Relaxed crystal structures

SrPd2As2 (I4/mmm), relaxed in r2SCAN+rVV10:
{"group": "I4/mmm", "cell": {"a": 4.372, "c": 10.256}, "sites": [["Sr", "2a", 0, 0, 0], ["Pd", "4d", 0, 0.5, 0.25], ["As", "4e", 0, 0, 0.3771]]}

SrY4As4 (I4/mmm), relaxed in r2SCAN+rVV10:
{"group": "I4/mmm", "cell": {"a": 4.087, "c": 29.856}, "sites": [["Sr", "2a", 0, 0, 0], ["As", "4e", 0, 0, 0.1017], ["Y", "4e", 0, 0, 0.2017], ["As", "4e", 0, 0, 0.2984], ["Y", "4e", 0, 0, 0.3923]]}

Sr2Y5As5 (I4/mmm), relaxed in r2SCAN+rVV10:
{"group": "I4/mmm", "cell": {"a": 4.094, "c": 42.089}, "sites": [["Y", "2a", 0, 0, 0], ["As", "2b", 0, 0, 0.5], ["As", "4e", 0, 0, 0.0689], ["Y", "4e", 0, 0, 0.1352], ["Y", "4e", 0, 0, 0.4318], ["As", "4e", 0, 0, 0.3603], ["Sr", "4e", 0, 0, 0.2881]]}

Sr2Lu5As5 (I4/mmm), relaxed in r2SCAN+rVV10:
{"group": "I4/mmm", "cell": {"a": 3.989, "c": 41.58}, "sites": [["Lu", "2a", 0, 0, 0], ["As", "2b", 0, 0, 0.5], ["As", "4e", 0, 0, 0.0679], ["Lu", "4e", 0, 0, 0.1333], ["Lu", "4e", 0, 0, 0.4327], ["As", "4e", 0, 0, 0.3622], ["Sr", "4e", 0, 0, 0.2892]]}

Sr4As2O (I4/mmm), no spin, relaxed in r2SCAN+rVV10:
{"group": "I4/mmm", "cell": {"a": 4.827, "c": 16.287}, "sites": [["Sr", "4c", 0, 0.5, 0], ["Sr", "4e", 0, 0, 0.3269], ["As", "4e", 0, 0, 0.136], ["O", "2b", 0, 0, 0.5]]}

SrPt2As2 (P4/nmm), relaxed in r2SCAN+rVV10:
{"group": "P4/nmm", "origin": 2, "cell": {"a": 4.483, "c": 9.835}, "sites": [["Sr", "2c", 0.25, 0.25, 0.7482], ["Pt", "2a", 0.75, 0.25, 0], ["Pt", "2c", 0.25, 0.25, 0.3819], ["As", "2b", 0.75, 0.25, 0.5], ["As", "2c", 0.25, 0.25, 0.1284]]}

Sr2Y5As5 (I4/mmm), relaxed in r2SCAN:
{"group": "I4/mmm", "cell": {"a": 4.107, "c": 42.277}, "sites": [["Y", "2a", 0, 0, 0], ["As", "2b", 0, 0, 0.5], ["As", "4e", 0, 0, 0.0688], ["Y", "4e", 0, 0, 0.1349], ["Y", "4e", 0, 0, 0.4318], ["As", "4e", 0, 0, 0.3604], ["Sr", "4e", 0, 0, 0.2883]]}

Sr2Y5As5 (R-3m), relaxed in r2SCAN+rVV10:
{"group": "R-3m", "cell": {"a": 4.223, "c": 67.136}, "sites": [["Y", "3a", 0, 0, 0], ["As", "3b", 0, 0, 0.5], ["As", "6c", 0, 0, 0.3576], ["Sr", "6c", 0, 0, 0.7184], ["As", "6c", 0, 0, 0.0837], ["Y", "6c", 0, 0, 0.4359], ["Y", "6c", 0, 0, 0.1436]]}
